Relaxed crystal structures

TaB6 (P63/mmc), relaxed in r2SCAN:
{"group": "P6_3/mmc", "cell": {"a": 2.998, "c": 14.213}, "sites": [["Ta", "2b", 0, 0, 0.25], ["B", "4f", "1/3", "2/3", 0.0192], ["B", "4f", "1/3", "2/3", 0.1392], ["B", "4f", "1/3", "2/3", 0.6146]]}

TaB6 (P-3m1), relaxed in r2SCAN:
{"group": "P-3m1", "cell": {"a": 5.217, "c": 12.186}, "sites": [["Ta", "1b", 0, 0, 0.5], ["Ta", "2d", "1/3", "2/3", 0.5027], ["Ta", "2d", "2/3", "1/3", 0.2304], ["B", "6g", 0.3391, 0, 0], ["B", "6i", 0.1122, -0.1122, 0.118], ["B", "6i", 0.2171, 0.7829, 0.2317], ["B", "12j", 0.3276, -0.0041, 0.3595]]}

TaB6 (P-3m1), relaxed in r2SCAN:
{"group": "P-3m1", "cell": {"a": 5.138, "c": 12.243}, "sites": [["Ta", "1b", 0, 0, 0.5], ["Ta", "2d", "1/3", "2/3", 0.4986], ["Ta", "2d", "2/3", "1/3", 0.2305], ["B", "6i", -0.1948, 0.1948, 0.0218], ["B", "6i", 0.1166, -0.1166, 0.1115], ["B", "6i", 0.2171, 0.7829, 0.2281], ["B", "12j", 0.3282, -0.0038, 0.3579]]}

TaB6 (P-3m1), relaxed in r2SCAN:
{"group": "P-3m1", "cell": {"a": 5.175, "c": 26.097}, "sites": [["B", "6i", 0.5513, -0.5513, 0.0271], ["B", "6i", 0.8565, -0.8565, 0.0677], ["B", "6i", 0.4764, -0.4764, 0.091], ["B", "6i", 0.7826, -0.7826, 0.1318], ["B", "6i", 0.8856, -0.8856, 0.1858], ["B", "12j", 0.3337, 0.0027, 0.2435], ["Ta", "2c", 0, 0, 0.3098], ["Ta", "2d", "1/3", "2/3", 0.3064], ["Ta", "2d", "2/3", "1/3", 0.3107], ["B", "12j", 0.3337, -0.0037, 0.3738], ["Ta", "2c", 0, 0, 0.4369], ["Ta", "2d", "2/3", "1/3", 0.4357], ["B", "6h", 0.3344, 0, 0.5]]}

TaB6 (P3m1), relaxed in r2SCAN:
{"group": "P3m1", "cell": {"a": 5.177, "c": 26.064}, "sites": [["B", "3d", 0.5514, -0.5514, 0.0271], ["B", "3d", 0.8565, -0.8565, 0.0678], ["B", "3d", 0.4765, -0.4765, 0.0911], ["B", "3d", 0.7827, -0.7827, 0.1319], ["B", "3d", 0.8857, -0.8857, 0.186], ["B", "6e", 0.3343, 0.0034, 0.2437], ["Ta", "1a", 0, 0, 0.3098], ["Ta", "1b", "1/3", "2/3", 0.3067], ["Ta", "1c", "2/3", "1/3", 0.3114], ["B", "6e", 0.3367, 0.0028, 0.3745], ["Ta", "1a", 0, 0, 0.4374], ["Ta", "1b", "1/3", "2/3", 0.4374], ["B", "6e", 0.337, 0.0033, 0.5004], ["Ta", "1a", 0, 0, 0.5651], ["Ta", "1b", "1/3", "2/3", 0.566], ["Ta", "1c", "2/3", "1/3", 0.566], ["B", "6e", 0.3297, 0.0001, 0.631], ["Ta", "1b", "1/3", "2/3", 0.6918], ["Ta", "1c", "2/3", "1/3", 0.6958], ["B", "6e", 0.6673, 0.0003, 0.757], ["B", "3d", 0.1136, -0.1136, 0.8143], ["B", "3d", 0.2179, -0.2179, 0.8681], ["B", "3d", 0.5235, -0.5235, 0.9088], ["B", "3d", 0.1436, -0.1436, 0.9322], ["B", "3d", 0.4487, -0.4487, 0.9729]]}

TaB6 (P3m1), no spin, relaxed in r2SCAN:
{"group": "P3m1", "cell": {"a": 5.175, "c": 26.088}, "sites": [["B", "3d", 0.5514, -0.5514, 0.0271], ["B", "3d", 0.8565, -0.8565, 0.0677], ["B", "3d", 0.4764, -0.4764, 0.091], ["B", "3d", 0.7828, -0.7828, 0.1318], ["B", "3d", 0.8857, -0.8857, 0.1859], ["B", "6e", 0.3343, 0.0034, 0.2435], ["Ta", "1a", 0, 0, 0.3096], ["Ta", "1b", "1/3", "2/3", 0.3062], ["Ta", "1c", "2/3", "1/3", 0.3113], ["B", "6e", 0.3366, 0.0026, 0.3743], ["Ta", "1a", 0, 0, 0.4372], ["Ta", "1b", "1/3", "2/3", 0.4377], ["B", "6e", 0.3366, 0.0038, 0.5002], ["Ta", "1a", 0, 0, 0.5658], ["Ta", "1b", "1/3", "2/3", 0.5651], ["Ta", "1c", "2/3", "1/3", 0.5655], ["B", "6e", 0.334, -0.003, 0.6304], ["Ta", "1a", 0, 0, 0.6914], ["Ta", "1c", "2/3", "1/3", 0.6949], ["B", "6e", 0.6641, -0.0052, 0.7561], ["B", "3d", 0.1137, -0.1137, 0.8143], ["B", "3d", 0.2174, -0.2174, 0.8681], ["B", "3d", 0.5236, -0.5236, 0.9089], ["B", "3d", 0.1437, -0.1437, 0.9322], ["B", "3d", 0.4487, -0.4487, 0.9729]]}

TaB6 (P-3m1), relaxed in r2SCAN:
{"group": "P-3m1", "cell": {"a": 5.148, "c": 20.315}, "sites": [["Ta", "2c", 0, 0, 0.1659], ["Ta", "2d", "1/3", "2/3", 0.001], ["Ta", "2d", "1/3", "2/3", 0.1648], ["Ta", "2d", "1/3", "2/3", 0.8335], ["B", "6i", 0.1408, 0.8592, 0.4112], ["B", "6i", 0.2182, 0.7818, 0.3304], ["B", "6i", 0.4494, 0.5506, 0.465], ["B", "6i", 0.4717, 0.5283, 0.6149], ["B", "12j", 0.001, 0.3309, 0.9186], ["B", "12j", 0.0024, 0.3303, 0.2495]]}

TaB6 (P3m1), relaxed in r2SCAN:
{"group": "P3m1", "cell": {"a": 5.169, "c": 7.801}, "sites": [["B", "6e", 0.3332, -0.0008, 0], ["B", "3d", 0.1161, -0.1161, 0.1952], ["B", "3d", 0.218, -0.218, 0.373], ["Ta", "1c", "2/3", "1/3", 0.2288], ["B", "6e", 0.3334, -0.0008, 0.5688], ["Ta", "1a", 0, 0, 0.78], ["Ta", "1b", "1/3", "2/3", 0.7835]]}

TaB6 (P-3m1), relaxed in r2SCAN:
{"group": "P-3m1", "cell": {"a": 5.254, "c": 9.583}, "sites": [["B", "6g", 0.3307, 0, 0], ["Ta", "2d", "1/3", "2/3", 0.1686], ["B", "6i", 0.7851, -0.7851, 0.169], ["B", "12j", 0.328, 0.0052, 0.3314], ["Ta", "2d", "1/3", "2/3", 0.494]]}

TaB6 (P3m1), relaxed in r2SCAN:
{"group": "P3m1", "cell": {"a": 5.084, "c": 24.102}, "sites": [["B", "3d", 0.1163, -0.1163, 0.0592], ["B", "3d", 0.8836, -0.8836, 0.9463], ["B", "3d", 0.8076, -0.8076, 0.0153], ["B", "3d", 0.1924, -0.1924, 0.9902], ["B", "3d", 0.2172, -0.2172, 0.1183], ["B", "3d", 0.525, -0.525, 0.1627], ["B", "3d", 0.1443, -0.1443, 0.188], ["B", "3d", 0.4549, -0.4549, 0.2336], ["B", "3d", 0.7829, -0.7829, 0.8871], ["B", "3d", 0.4751, -0.4751, 0.8428], ["B", "3d", 0.8556, -0.8556, 0.8174], ["B", "3d", 0.5459, -0.5459, 0.7717], ["Ta", "1c", "2/3", "1/3", 0.2991], ["Ta", "1a", 0, 0, 0.294], ["B", "6e", 0.3317, -0.0039, 0.3622], ["Ta", "1a", 0, 0, 0.4332], ["Ta", "1b", "1/3", "2/3", 0.4338], ["Ta", "1c", "2/3", "1/3", 0.4332], ["B", "6e", 0.3305, 0.0005, 0.5046], ["Ta", "1b", "1/3", "2/3", 0.5739], ["Ta", "1c", "2/3", "1/3", 0.5735], ["B", "6e", 0.3325, 0.0022, 0.6432], ["Ta", "1b", "1/3", "2/3", 0.7065], ["Ta", "1a", 0, 0, 0.7142]]}

TaB6 (P-3m1), relaxed in r2SCAN:
{"group": "P-3m1", "cell": {"a": 5.189, "c": 27.382}, "sites": [["B", "6g", 0.3376, 0, 0], ["B", "6i", 0.1145, -0.1145, 0.055], ["Ta", "2d", "2/3", "1/3", 0.0585], ["B", "6i", 0.2176, -0.2176, 0.1073], ["B", "6i", 0.5227, -0.5227, 0.1469], ["B", "6i", 0.1436, -0.1436, 0.1681], ["B", "6i", 0.4499, -0.4499, 0.2075], ["B", "6i", 0.5527, -0.5527, 0.2589], ["B", "12j", 0.3356, -0.0017, 0.3135], ["Ta", "2c", 0, 0, 0.3736], ["Ta", "2d", "1/3", "2/3", 0.3786], ["Ta", "2d", "2/3", "1/3", 0.3764], ["B", "12j", 0.3328, 0.0006, 0.4379], ["Ta", "1b", 0, 0, 0.5], ["Ta", "2d", "1/3", "2/3", 0.5006]]}

Ta4B27 (P-3m1), no spin, relaxed in r2SCAN:
{"group": "P-3m1", "cell": {"a": 5.159, "c": 22.846}, "sites": [["B", "6i", 0.5511, -0.5511, 0.031], ["B", "6i", 0.857, -0.857, 0.0774], ["B", "6i", 0.4759, -0.4759, 0.104], ["B", "6i", 0.7828, -0.7828, 0.1506], ["B", "6i", 0.8853, -0.8853, 0.2124], ["B", "12j", 0.3344, 0.0031, 0.2784], ["Ta", "2c", 0, 0, 0.3539], ["Ta", "2d", "1/3", "2/3", 0.3503], ["Ta", "2d", "2/3", "1/3", 0.356], ["B", "12j", 0.3298, -0.0007, 0.428], ["Ta", "2d", "1/3", "2/3", 0.5001]]}

TaB6 (R-3m), relaxed in r2SCAN:
{"group": "R-3m", "cell": {"a": 5.259, "c": 28.891}, "sites": [["Ta", "6c", 0, 0, 0.1672], ["Ta", "6c", 0, 0, 0.3886], ["B", "18f", 0.337, 0, 0], ["B", "18h", 0.1162, 0.8838, 0.9463], ["B", "36i", 0.0016, 0.3324, 0.7761]]}

TaB6 (R-3m), no spin, relaxed in r2SCAN:
{"group": "R-3m", "cell": {"a": 5.272, "c": 28.536}, "sites": [["Ta", "6c", 0, 0, 0.1687], ["Ta", "6c", 0, 0, 0.2774], ["B", "18f", 0.337, 0, 0], ["B", "18h", 0.1159, 0.8841, 0.0541], ["B", "36i", 0.3279, -0.0108, 0.1101]]}
